Relaxed structures from a DFT study of the 180° domain wall on (21-30) in wurtzite Al0.954B0.046N

They can include metastable forms and reference structures, such as a clean host or a free molecule. Learned potentials proposed many of the starting structures, and made any amorphous part.

The alloy with the wall at one place (Al103B5N108), relaxed in r2SCAN+rVV10:
216
Lattice="9.8735 0 -0.0042 0 8.1486 0.001 -0.0118 2.9119 27.2737" pbc="T T T"
N 7.609 0.238 0.372
N 2.807 0.284 0.421
B 4.438 0.251 0.382
Al 9.486 0.266 0.372
N 4.995 1.75 0.65
Al 6.923 1.896 0.688
N 0.251 1.967 0.686
Al 2.161 2.009 0.698
N 2.569 5.425 1.186
Al 4.464 5.513 1.312
N 7.526 5.504 1.431
Al 9.455 5.506 1.401
N 5.009 7.335 1.514
Al 2.077 7.2 1.627
N 0.201 7.236 1.683
Al 6.916 7.249 1.651
Al 4.501 2.529 2.319
N 7.556 2.555 2.324
Al 9.45 2.564 2.325
N 2.637 2.576 2.381
Al 2.04 4.318 2.635
N 5.083 4.307 2.619
N 0.143 4.31 2.713
Al 6.961 4.286 2.722
N 2.614 7.785 3.339
Al 4.497 7.828 3.3
N 7.538 7.804 3.369
Al 9.436 7.806 3.356
N 0.131 1.41 3.714
Al 2.034 1.395 3.699
N 5.1 1.407 3.684
Al 6.978 1.438 3.719
N 2.661 4.886 4.333
Al 4.559 4.875 4.343
Al 9.398 4.859 4.403
N 7.479 4.76 4.513
N 5.085 6.646 4.648
N 0.132 6.617 4.696
Al 2.035 6.622 4.685
Al 6.966 6.606 4.712
N 2.661 1.993 5.369
Al 4.561 2.006 5.368
Al 9.401 2.032 5.384
N 7.487 2.188 5.409
N 0.189 3.733 5.724
Al 2.054 3.732 5.69
N 5.284 3.737 5.691
B 6.937 3.738 5.699
Al 4.499 7.228 6.349
N 2.607 7.222 6.368
Al 9.438 7.232 6.373
N 7.552 7.267 6.36
N 0.138 0.838 6.713
Al 2.037 0.83 6.707
N 5.086 0.822 6.714
Al 6.966 0.878 6.709
N 7.484 4.256 7.192
N 2.659 4.305 7.371
Al 4.561 4.308 7.361
Al 9.402 4.3 7.365
Al 2.035 6.047 7.717
Al 6.969 6.047 7.664
N 0.134 6.052 7.727
N 5.087 6.069 7.705
N 2.609 1.395 8.4
Al 4.497 1.395 8.4
N 7.555 1.399 8.401
Al 9.438 1.405 8.41
N 5.083 3.144 8.733
Al 6.966 3.149 8.675
Al 2.037 3.151 8.73
N 0.137 3.159 8.758
N 2.61 6.632 9.409
Al 4.502 6.634 9.401
N 7.549 6.616 9.374
Al 9.44 6.641 9.417
Al 6.97 8.374 9.738
N 0.142 8.408 9.783
Al 2.03 8.387 9.755
N 5.08 8.383 9.754
N 2.599 3.697 10.438
Al 4.501 3.712 10.426
N 7.555 3.731 10.372
Al 9.436 3.724 10.465
Al 6.962 5.469 10.738
N 0.153 5.47 10.76
Al 2.036 5.459 10.757
N 5.074 5.468 10.757
N 2.609 8.971 11.445
Al 4.505 8.966 11.45
N 7.56 8.954 11.432
Al 9.433 8.971 11.495
Al 1.982 2.559 11.826
N 5.134 2.558 11.776
Al 7.019 2.567 11.752
N 0.071 2.614 11.969
N 7.565 6.055 12.425
N 2.617 6.021 12.458
Al 4.505 6.042 12.462
Al 9.435 5.994 12.451
N 0.142 7.741 12.771
Al 2.056 7.767 12.758
N 5.077 7.786 12.775
Al 6.993 7.789 12.767
N 2.658 3.144 13.433
Al 4.532 3.167 13.428
N 7.731 3.188 13.381
B 9.368 3.175 13.419
N 0.063 4.67 13.737
Al 1.999 4.81 13.751
N 5.136 4.87 13.767
Al 7.047 4.874 13.761
Al 0.245 8.449 14.491
N 2.156 8.391 14.518
Al 5.191 8.4 14.542
N 7.103 8.407 14.553
N 9.598 2.1 14.69
Al 7.703 2 14.831
Al 2.729 1.958 14.858
N 4.642 1.975 14.863
Al 0.196 5.455 15.493
N 2.115 5.473 15.497
Al 5.204 5.48 15.534
N 7.113 5.487 15.528
Al 2.714 7.205 15.836
N 9.544 7.236 15.799
N 4.612 7.215 15.865
Al 7.676 7.212 15.883
Al 0.264 2.602 16.449
N 2.147 2.575 16.517
Al 5.212 2.572 16.522
N 7.099 2.581 16.528
Al 2.718 4.328 16.849
N 9.537 4.322 16.849
N 4.621 4.321 16.875
Al 7.67 4.358 16.885
Al 0.206 7.799 17.518
N 2.101 7.796 17.525
Al 5.234 7.782 17.56
N 7.152 7.69 17.673
N 9.555 9.572 17.81
Al 2.723 9.54 17.86
N 4.627 9.537 17.86
Al 7.674 9.528 17.878
Al 0.204 4.927 18.535
N 2.102 4.915 18.535
Al 5.232 4.947 18.552
N 7.147 5.106 18.574
Al 2.709 6.651 18.87
N 4.574 6.651 18.873
B 7.699 6.658 18.863
N 9.347 6.657 18.853
N 2.155 10.14 19.549
Al 5.195 10.149 19.542
Al 0.264 10.15 19.519
N 7.084 10.188 19.525
Al 2.725 3.749 19.876
N 9.551 3.744 19.877
N 4.623 3.755 19.879
Al 7.669 3.8 19.874
N 7.153 7.178 20.352
Al 0.199 7.229 20.527
N 2.099 7.228 20.542
Al 5.236 7.222 20.509
Al 7.67 8.966 20.831
Al 2.723 8.967 20.907
N 4.626 8.966 20.889
N 9.552 8.991 20.874
Al 0.268 4.317 21.565
N 2.159 4.313 21.578
Al 5.191 4.319 21.584
N 7.074 4.317 21.565
Al 7.665 6.067 21.839
Al 2.726 6.076 21.89
N 4.626 6.087 21.883
N 9.545 6.064 21.888
N 7.093 9.528 22.545
N 2.151 9.546 22.619
Al 5.2 9.549 22.579
Al 0.259 9.553 22.582
N 4.62 3.146 22.949
Al 7.668 3.145 22.897
Al 2.733 3.155 22.943
N 9.557 3.159 22.91
N 7.09 6.642 23.546
Al 0.251 6.643 23.577
N 2.139 6.637 23.578
Al 5.2 6.658 23.577
N 4.614 8.41 23.943
Al 7.669 8.383 23.923
N 9.567 8.393 23.942
Al 2.733 8.366 23.979
Al 0.266 3.727 24.611
N 7.083 3.724 24.589
N 2.153 3.726 24.655
Al 5.197 3.721 24.656
Al 2.727 5.512 24.949
N 4.592 5.466 24.887
Al 7.654 5.48 24.933
N 9.553 5.483 24.944
N 7.033 8.951 25.61
Al 0.312 8.943 25.657
Al 5.155 8.99 25.656
N 2.22 8.852 25.768
Al 7.654 10.681 25.898
N 9.582 10.679 25.9
Al 2.766 10.673 25.971
N 4.659 10.762 26.097
Al 5.069 6.032 26.574
Al 0.303 6.145 26.589
N 6.981 6.075 26.587
N 2.233 6.291 26.62
B 2.792 7.788 26.897
N 4.422 7.755 26.859
Al 7.613 7.774 26.933
N 9.49 7.799 26.927

The alloy with the wall at one place (Al103B5N108), relaxed in r2SCAN+rVV10:
216
Lattice="9.8735 0 0.0046 0 8.1486 0.0007 0.0126 2.9109 27.2734" pbc="T T T"
Al 4.513 0.246 0.387
N 7.552 0.233 0.422
N 2.596 0.263 0.367
Al 9.459 0.3 0.368
N 0.1 2.102 0.557
Al 1.996 1.993 0.674
N 5.067 1.966 0.72
Al 6.978 1.959 0.733
N 2.576 5.491 1.387
Al 4.491 5.476 1.387
N 7.603 5.464 1.357
Al 9.518 5.453 1.361
N 0.15 7.241 1.688
Al 2.035 7.239 1.702
N 5.103 7.203 1.696
Al 6.982 7.174 1.732
Al 9.439 2.598 2.319
N 2.605 2.578 2.355
Al 4.494 2.572 2.374
N 7.558 2.574 2.406
N 0.152 4.322 2.737
Al 2.038 4.324 2.729
N 5.1 4.315 2.707
Al 6.982 4.356 2.721
N 2.673 7.804 3.386
Al 4.572 7.796 3.398
Al 9.4 7.779 3.398
N 7.487 7.678 3.527
N 0.139 1.394 3.662
Al 2.041 1.395 3.709
N 5.089 1.414 3.729
Al 6.972 1.371 3.746
N 2.676 4.914 4.399
Al 4.575 4.92 4.405
Al 9.402 4.948 4.4
N 7.488 5.101 4.425
N 0.195 6.652 4.71
Al 2.062 6.651 4.725
N 5.296 6.65 4.732
B 6.942 6.652 4.721
N 2.609 1.991 5.403
Al 4.502 1.998 5.412
N 7.565 2.033 5.388
Al 9.451 1.999 5.37
Al 2.046 3.75 5.734
N 0.147 3.753 5.712
Al 6.973 3.793 5.732
N 5.093 3.741 5.763
N 7.491 7.174 6.208
N 2.67 7.226 6.4
Al 4.569 7.227 6.397
Al 9.408 7.219 6.356
N 0.143 0.815 6.718
Al 6.975 0.814 6.695
Al 2.044 0.815 6.76
N 5.091 0.839 6.764
N 2.62 4.311 7.432
N 7.562 4.314 7.426
Al 9.447 4.314 7.414
Al 4.508 4.317 7.454
N 0.145 6.075 7.72
Al 2.047 6.069 7.748
Al 6.976 6.068 7.695
N 5.097 6.071 7.769
N 7.555 1.378 8.406
Al 9.448 1.393 8.418
N 2.615 1.392 8.475
Al 4.507 1.406 8.463
N 0.151 3.146 8.755
Al 6.974 3.139 8.764
Al 2.04 3.155 8.789
N 5.087 3.152 8.821
N 2.63 6.626 9.441
N 7.556 6.649 9.396
Al 9.448 6.637 9.419
Al 4.515 6.658 9.453
N 0.158 8.377 9.759
Al 2.04 8.352 9.83
N 5.077 8.421 9.846
Al 6.975 8.392 9.789
Al 9.436 3.716 10.45
N 2.634 3.727 10.49
Al 4.515 3.726 10.535
N 7.547 3.719 10.463
N 0.172 5.459 10.757
Al 2.051 5.505 10.828
N 5.098 5.483 10.79
Al 6.981 5.484 10.768
N 7.598 8.976 11.48
Al 9.484 8.954 11.459
N 2.566 8.826 11.616
Al 4.466 8.965 11.577
N 0.144 2.542 11.748
Al 2.052 2.5 11.776
Al 6.944 2.556 11.805
N 5.037 2.595 11.967
N 7.606 6.097 12.415
Al 9.513 6.076 12.43
Al 4.532 6.089 12.451
N 2.592 6.262 12.505
N 0.357 7.766 12.713
B 2.003 7.78 12.762
N 5.147 7.774 12.798
Al 7.015 7.792 12.791
Al 0.257 3.157 13.503
N 2.126 3.179 13.486
B 5.269 3.168 13.513
N 6.915 3.178 13.564
N 4.681 4.689 13.76
Al 2.745 4.864 13.815
Al 7.629 4.874 13.834
N 9.536 4.855 13.842
N 2.236 8.354 14.31
Al 0.325 8.391 14.472
Al 5.213 8.449 14.513
N 7.12 8.4 14.572
Al 2.808 1.986 14.7
N 4.707 2.128 14.66
Al 7.658 1.999 14.838
N 9.541 1.967 14.801
Al 5.214 5.446 15.438
Al 0.294 5.469 15.474
N 2.178 5.47 15.473
N 7.088 5.486 15.497
Al 2.751 7.225 15.748
N 4.64 7.224 15.801
N 9.588 7.218 15.803
Al 7.707 7.205 15.874
N 2.195 2.534 16.426
Al 5.231 2.602 16.446
Al 0.293 2.558 16.476
N 7.113 2.582 16.543
Al 2.752 4.301 16.819
N 4.647 4.332 16.837
N 9.58 4.308 16.828
Al 7.697 4.357 16.863
Al 0.235 7.79 17.507
N 2.133 7.792 17.453
Al 5.266 7.768 17.507
N 7.185 7.678 17.659
Al 2.759 9.53 17.794
N 4.66 9.534 17.775
N 9.582 9.554 17.837
Al 7.699 9.52 17.867
Al 0.231 4.914 18.514
N 2.128 4.901 18.491
Al 5.266 4.945 18.505
N 7.183 5.102 18.552
Al 2.738 6.642 18.809
N 4.604 6.649 18.829
B 7.732 6.647 18.847
N 9.381 6.644 18.854
Al 0.299 10.141 19.512
N 2.191 10.133 19.485
Al 5.223 10.142 19.479
N 7.108 10.178 19.508
Al 2.757 3.742 19.829
N 4.654 3.748 19.824
N 9.582 3.736 19.873
Al 7.7 3.789 19.852
N 7.187 7.165 20.338
Al 0.227 7.218 20.523
N 2.127 7.217 20.487
Al 5.269 7.212 20.471
Al 2.756 8.957 20.836
N 4.658 8.958 20.832
Al 7.698 8.958 20.809
N 9.58 8.985 20.868
N 2.186 4.311 21.525
Al 5.225 4.311 21.525
N 7.108 4.306 21.542
Al 0.297 4.313 21.554
Al 2.755 6.07 21.843
N 4.659 6.073 21.846
Al 7.699 6.053 21.829
N 9.58 6.053 21.916
N 2.181 9.547 22.528
Al 5.227 9.54 22.529
N 7.117 9.521 22.519
Al 0.288 9.557 22.557
Al 2.761 3.147 22.875
N 4.651 3.146 22.879
Al 7.696 3.138 22.883
N 9.584 3.17 22.928
N 2.175 6.639 23.533
N 7.128 6.611 23.544
Al 0.293 6.634 23.61
Al 5.228 6.625 23.551
Al 2.765 8.382 23.878
N 4.653 8.379 23.888
Al 7.694 8.368 23.882
N 9.576 8.381 23.898
Al 0.29 3.735 24.638
N 2.165 3.725 24.561
Al 5.23 3.726 24.575
N 7.124 3.724 24.582
Al 2.714 5.478 24.897
N 4.601 5.466 24.905
Al 7.743 5.47 24.947
N 9.652 5.527 25.111
Al 0.291 8.909 25.589
Al 5.226 8.948 25.592
N 7.115 8.928 25.59
N 2.16 8.969 25.558
Al 2.741 10.7 25.877
N 4.658 10.693 25.895
Al 7.667 10.677 25.913
N 9.58 10.655 25.92
N 1.993 6.102 26.514
B 0.358 6.088 26.556
Al 5.2 6.076 26.56
N 7.075 6.05 26.565
N 9.671 7.583 26.877
Al 7.737 7.717 26.885
Al 2.674 7.786 26.891
N 4.585 7.777 26.895

The alloy with the wall at one place (Al103B5N108), relaxed in r2SCAN+rVV10:
216
Lattice="9.8735 0 0 0 8.1486 0 0.0254 2.9133 27.2732" pbc="T T T"
Al 4.514 0.246 0.387
N 7.553 0.233 0.423
N 2.597 0.262 0.366
Al 9.46 0.3 0.364
N 0.101 2.102 0.557
Al 1.997 1.993 0.674
N 5.068 1.965 0.72
Al 6.979 1.959 0.732
N 2.576 5.49 1.387
Al 4.491 5.475 1.387
N 7.604 5.463 1.358
Al 9.518 5.452 1.358
N 0.15 7.241 1.689
Al 2.035 7.238 1.7
N 5.104 7.202 1.695
Al 6.982 7.174 1.732
Al 9.439 2.597 2.314
N 2.605 2.577 2.355
Al 4.494 2.57 2.373
N 7.558 2.573 2.406
N 0.152 4.321 2.739
Al 2.037 4.323 2.729
N 5.101 4.314 2.706
Al 6.982 4.354 2.721
N 2.673 7.803 3.384
Al 4.572 7.795 3.396
Al 9.4 7.779 3.395
N 7.486 7.676 3.527
N 0.139 1.393 3.663
Al 2.04 1.394 3.708
N 5.089 1.412 3.727
Al 6.972 1.37 3.745
N 2.675 4.912 4.399
Al 4.574 4.918 4.404
Al 9.401 4.947 4.398
N 7.487 5.099 4.426
Al 2.061 6.649 4.721
N 5.296 6.648 4.729
B 6.942 6.65 4.72
N 0.194 6.652 4.713
N 2.607 1.989 5.402
Al 4.5 1.995 5.409
N 7.564 2.032 5.386
Al 9.451 2 5.367
Al 2.045 3.748 5.734
N 0.145 3.753 5.716
Al 6.972 3.791 5.733
N 5.091 3.738 5.762
N 7.491 7.173 6.207
N 2.669 7.223 6.395
Al 4.568 7.222 6.393
Al 9.407 7.218 6.355
N 0.142 0.815 6.72
Al 6.974 0.813 6.692
Al 2.042 0.811 6.757
N 5.089 0.833 6.759
N 2.618 4.308 7.434
N 7.559 4.312 7.427
Al 9.445 4.316 7.414
Al 4.509 4.311 7.456
N 0.141 6.079 7.729
Al 2.04 6.069 7.738
Al 6.977 6.067 7.692
N 5.099 6.067 7.762
N 7.554 1.374 8.401
Al 9.445 1.396 8.414
N 2.608 1.385 8.472
Al 4.5 1.398 8.454
Al 2.03 3.145 8.784
N 5.087 3.137 8.819
Al 6.976 3.133 8.766
N 0.143 3.151 8.765
N 2.63 6.638 9.422
Al 9.453 6.638 9.436
Al 4.504 6.651 9.444
N 7.562 6.651 9.399
N 0.155 8.384 9.771
Al 2.037 8.354 9.844
N 5.074 8.404 9.833
Al 6.958 8.39 9.781
N 2.627 3.703 10.483
Al 4.5 3.71 10.53
N 7.552 3.726 10.465
Al 9.44 3.743 10.463
N 5.059 5.458 10.746
Al 6.968 5.475 10.729
N 0.189 5.475 10.768
Al 2.108 5.489 10.777
N 7.514 8.999 11.448
Al 9.43 8.999 11.421
Al 4.48 8.981 11.532
N 2.586 8.845 11.594
Al 2.048 2.489 11.788
N 0.137 2.553 11.757
Al 6.928 2.566 11.809
N 5.034 2.595 11.976
Al 5.145 6.012 12.518
Al 0.306 6.125 12.519
N 7.044 6.082 12.499
N 2.256 6.254 12.54
N 9.526 7.797 12.829
N 4.452 7.704 12.896
B 2.815 7.754 12.852
Al 7.652 7.777 12.865
Al 0.25 3.181 13.509
N 2.126 3.204 13.487
B 5.277 3.154 13.534
N 6.928 3.181 13.57
N 4.695 4.676 13.783
Al 2.801 4.892 13.78
Al 7.638 4.899 13.806
N 9.528 4.91 13.794
N 2.256 8.35 14.283
Al 0.332 8.401 14.427
Al 5.186 8.418 14.464
N 7.063 8.388 14.53
Al 2.811 2.005 14.702
N 4.713 2.117 14.66
Al 7.646 1.996 14.835
N 9.541 1.981 14.801
Al 5.228 5.442 15.467
Al 0.294 5.484 15.473
N 2.189 5.472 15.459
N 7.106 5.483 15.502
Al 2.758 7.225 15.761
N 4.651 7.221 15.814
N 9.594 7.24 15.795
Al 7.701 7.209 15.872
N 2.197 2.535 16.427
Al 5.233 2.591 16.448
Al 0.294 2.561 16.476
N 7.116 2.574 16.544
Al 2.753 4.305 16.813
N 4.651 4.321 16.846
N 9.587 4.315 16.818
Al 7.704 4.354 16.862
Al 0.236 7.797 17.505
N 2.135 7.795 17.457
Al 5.27 7.771 17.511
N 7.188 7.683 17.657
Al 2.762 9.532 17.796
N 4.661 9.534 17.781
N 9.586 9.561 17.837
Al 7.704 9.521 17.871
Al 0.236 4.918 18.512
N 2.132 4.903 18.489
Al 5.27 4.943 18.51
N 7.188 5.101 18.552
Al 2.742 6.643 18.811
N 4.608 6.647 18.833
B 7.737 6.648 18.847
N 9.384 6.648 18.849
Al 0.302 10.145 19.514
N 2.194 10.136 19.487
Al 5.226 10.143 19.483
N 7.111 10.18 19.511
Al 2.76 3.744 19.829
N 4.657 3.748 19.828
N 9.585 3.74 19.868
Al 7.703 3.79 19.853
N 7.191 7.166 20.337
Al 0.23 7.22 20.523
N 2.13 7.218 20.488
Al 5.272 7.213 20.473
Al 2.759 8.959 20.837
N 4.66 8.958 20.834
Al 7.701 8.96 20.811
N 9.582 8.987 20.865
N 2.188 4.312 21.525
Al 5.228 4.312 21.527
N 7.111 4.308 21.544
Al 0.3 4.315 21.555
Al 2.758 6.071 21.844
N 4.661 6.074 21.848
Al 7.701 6.054 21.829
N 9.582 6.056 21.911
N 2.184 9.548 22.529
Al 5.23 9.541 22.531
N 7.119 9.522 22.521
Al 0.29 9.558 22.558
Al 2.764 3.149 22.875
N 4.654 3.146 22.88
Al 7.699 3.139 22.884
N 9.587 3.171 22.924
N 2.177 6.64 23.534
N 7.13 6.612 23.544
Al 0.295 6.635 23.61
Al 5.23 6.626 23.552
Al 2.767 8.383 23.879
N 4.655 8.379 23.889
Al 7.696 8.368 23.884
N 9.578 8.382 23.895
Al 0.291 3.736 24.638
N 2.167 3.725 24.561
Al 5.232 3.727 24.576
N 7.125 3.725 24.583
Al 2.716 5.478 24.897
N 4.603 5.466 24.905
Al 7.744 5.471 24.948
N 9.653 5.528 25.107
Al 0.292 8.91 25.59
Al 5.227 8.948 25.593
N 7.116 8.928 25.591
N 2.161 8.97 25.558
Al 2.742 10.7 25.877
N 4.659 10.693 25.895
Al 7.669 10.677 25.913
N 9.582 10.655 25.916
N 1.994 6.102 26.515
B 0.359 6.089 26.556
Al 5.201 6.076 26.56
N 7.076 6.05 26.565
N 9.672 7.583 26.873
Al 7.738 7.717 26.885
Al 2.675 7.786 26.891
N 4.586 7.776 26.896

The alloy with the wall at one place (Al103B5N108), relaxed in r2SCAN+rVV10:
216
Lattice="9.8735 0 0 0 8.1486 0 0.0254 2.9133 27.2732" pbc="T T T"
Al 4.516 0.247 0.389
N 7.554 0.234 0.424
N 2.599 0.264 0.368
Al 9.461 0.301 0.364
N 0.102 2.103 0.557
Al 1.999 1.994 0.675
N 5.069 1.967 0.721
Al 6.98 1.96 0.733
N 2.578 5.492 1.387
Al 4.493 5.477 1.388
N 7.606 5.464 1.358
Al 9.52 5.454 1.358
N 0.152 7.242 1.688
Al 2.037 7.24 1.702
N 5.105 7.204 1.697
Al 6.984 7.175 1.734
Al 9.441 2.599 2.314
N 2.607 2.578 2.355
Al 4.496 2.572 2.375
N 7.56 2.574 2.407
N 0.154 4.322 2.738
Al 2.04 4.324 2.729
N 5.103 4.315 2.707
Al 6.984 4.356 2.722
N 2.675 7.804 3.385
Al 4.575 7.796 3.399
Al 9.402 7.779 3.394
N 7.489 7.677 3.528
N 0.141 1.394 3.662
Al 2.043 1.395 3.708
N 5.092 1.414 3.729
Al 6.974 1.371 3.747
N 2.678 4.914 4.399
Al 4.577 4.92 4.405
Al 9.404 4.948 4.397
N 7.49 5.1 4.426
N 5.298 6.649 4.733
N 0.197 6.652 4.71
Al 2.064 6.651 4.723
B 6.944 6.65 4.723
N 2.611 1.992 5.402
Al 4.504 1.997 5.412
N 7.567 2.032 5.388
Al 9.453 2 5.366
N 0.148 3.753 5.714
Al 2.047 3.75 5.733
Al 6.976 3.792 5.734
N 5.095 3.741 5.763
N 7.493 7.171 6.21
N 2.672 7.226 6.397
Al 4.572 7.226 6.399
Al 9.41 7.218 6.351
N 0.146 0.814 6.716
Al 6.977 0.812 6.694
Al 2.047 0.815 6.757
N 5.093 0.837 6.763
N 2.62 4.312 7.43
N 7.564 4.311 7.429
Al 9.449 4.314 7.413
Al 4.51 4.316 7.454
N 0.145 6.077 7.722
Al 2.047 6.072 7.743
Al 6.977 6.065 7.698
N 5.099 6.07 7.772
N 7.557 1.371 8.404
Al 9.449 1.391 8.41
N 2.619 1.394 8.47
Al 4.51 1.404 8.462
N 0.151 3.143 8.758
N 5.091 3.15 8.817
Al 6.979 3.133 8.768
Al 2.041 3.154 8.786
N 2.631 6.637 9.432
N 7.554 6.643 9.405
Al 9.445 6.64 9.417
Al 4.519 6.655 9.46
N 0.16 8.384 9.759
Al 2.042 8.363 9.829
N 5.08 8.421 9.847
Al 6.979 8.39 9.791
Al 9.448 3.71 10.45
N 2.63 3.731 10.477
Al 4.514 3.728 10.523
N 7.546 3.696 10.469
N 0.158 5.462 10.754
Al 2.041 5.509 10.797
N 5.093 5.483 10.805
Al 6.987 5.469 10.772
N 7.604 8.964 11.48
Al 9.502 8.959 11.457
N 2.566 8.836 11.616
Al 4.468 8.947 11.576
Al 2.088 2.531 11.822
N 0.213 2.554 11.789
Al 6.94 2.546 11.853
N 5.021 2.6 11.994
N 7.619 6.041 12.464
Al 9.509 6.049 12.456
Al 4.477 6.063 12.485
N 2.582 6.276 12.48
N 0.35 7.763 12.708
B 1.999 7.795 12.74
N 5.152 7.749 12.798
Al 7.027 7.769 12.788
N 2.828 3.245 13.381
B 4.459 3.197 13.423
Al 9.491 3.172 13.431
N 7.615 3.151 13.454
N 5.013 4.699 13.726
Al 6.962 4.827 13.744
Al 2.138 4.939 13.745
N 0.237 4.867 13.755
N 2.241 8.356 14.301
Al 0.344 8.38 14.469
Al 5.22 8.46 14.502
N 7.129 8.39 14.565
Al 2.797 1.971 14.743
N 4.692 2.11 14.682
N 9.625 1.942 14.83
Al 7.711 1.955 14.873
Al 0.311 5.476 15.515
N 2.222 5.494 15.515
Al 5.157 5.462 15.488
N 7.069 5.472 15.491
Al 2.769 7.241 15.754
N 4.649 7.248 15.81
N 9.586 7.21 15.796
Al 7.705 7.179 15.858
N 2.2 2.551 16.438
Al 5.235 2.6 16.434
Al 0.312 2.56 16.484
N 7.118 2.574 16.534
Al 2.765 4.308 16.829
N 9.575 4.305 16.821
Al 7.693 4.354 16.844
N 4.649 4.321 16.858
Al 0.235 7.796 17.506
N 2.135 7.806 17.455
Al 5.277 7.779 17.514
N 7.193 7.675 17.652
Al 2.768 9.538 17.803
N 4.668 9.542 17.78
N 9.586 9.558 17.839
Al 7.705 9.517 17.868
Al 0.231 4.915 18.517
N 2.128 4.906 18.497
Al 5.274 4.947 18.516
N 7.189 5.099 18.546
Al 2.739 6.648 18.809
B 7.737 6.647 18.843
N 9.385 6.646 18.848
N 4.608 6.652 18.829
Al 0.302 10.143 19.516
N 2.195 10.14 19.49
Al 5.228 10.147 19.483
N 7.112 10.179 19.507
Al 2.76 3.748 19.835
N 4.658 3.751 19.831
N 9.585 3.738 19.871
Al 7.704 3.79 19.851
N 7.19 7.166 20.336
Al 0.231 7.22 20.524
N 2.131 7.221 20.489
Al 5.272 7.215 20.473
Al 2.76 8.961 20.839
N 4.662 8.961 20.834
Al 7.701 8.959 20.809
N 9.583 8.986 20.866
N 2.188 4.315 21.529
Al 5.229 4.314 21.53
N 7.112 4.308 21.542
Al 0.3 4.315 21.557
Al 2.758 6.073 21.845
N 4.662 6.077 21.848
Al 7.702 6.055 21.829
N 9.583 6.056 21.911
N 2.184 9.55 22.53
Al 5.231 9.542 22.531
N 7.12 9.523 22.52
Al 0.291 9.559 22.559
N 4.654 3.148 22.882
Al 7.699 3.14 22.884
Al 2.764 3.15 22.878
N 9.587 3.171 22.925
N 2.178 6.642 23.535
N 7.131 6.612 23.544
Al 0.295 6.636 23.611
Al 5.231 6.628 23.553
Al 2.768 8.384 23.88
N 4.656 8.381 23.89
Al 7.697 8.369 23.884
N 9.579 8.383 23.895
Al 0.292 3.737 24.64
N 2.168 3.727 24.563
Al 5.233 3.728 24.578
N 7.127 3.726 24.583
Al 2.717 5.48 24.898
N 4.604 5.468 24.906
Al 7.745 5.471 24.948
N 9.654 5.529 25.107
Al 0.293 8.911 25.591
Al 5.229 8.949 25.594
N 7.117 8.929 25.591
N 2.162 8.971 25.559
Al 2.743 10.701 25.879
N 4.661 10.695 25.897
Al 7.67 10.678 25.914
N 9.582 10.656 25.917
N 1.996 6.104 26.515
B 0.36 6.09 26.557
Al 5.203 6.077 26.561
N 7.077 6.051 26.566
N 9.673 7.584 26.873
Al 7.739 7.718 26.886
Al 2.677 7.787 26.892
N 4.587 7.778 26.896
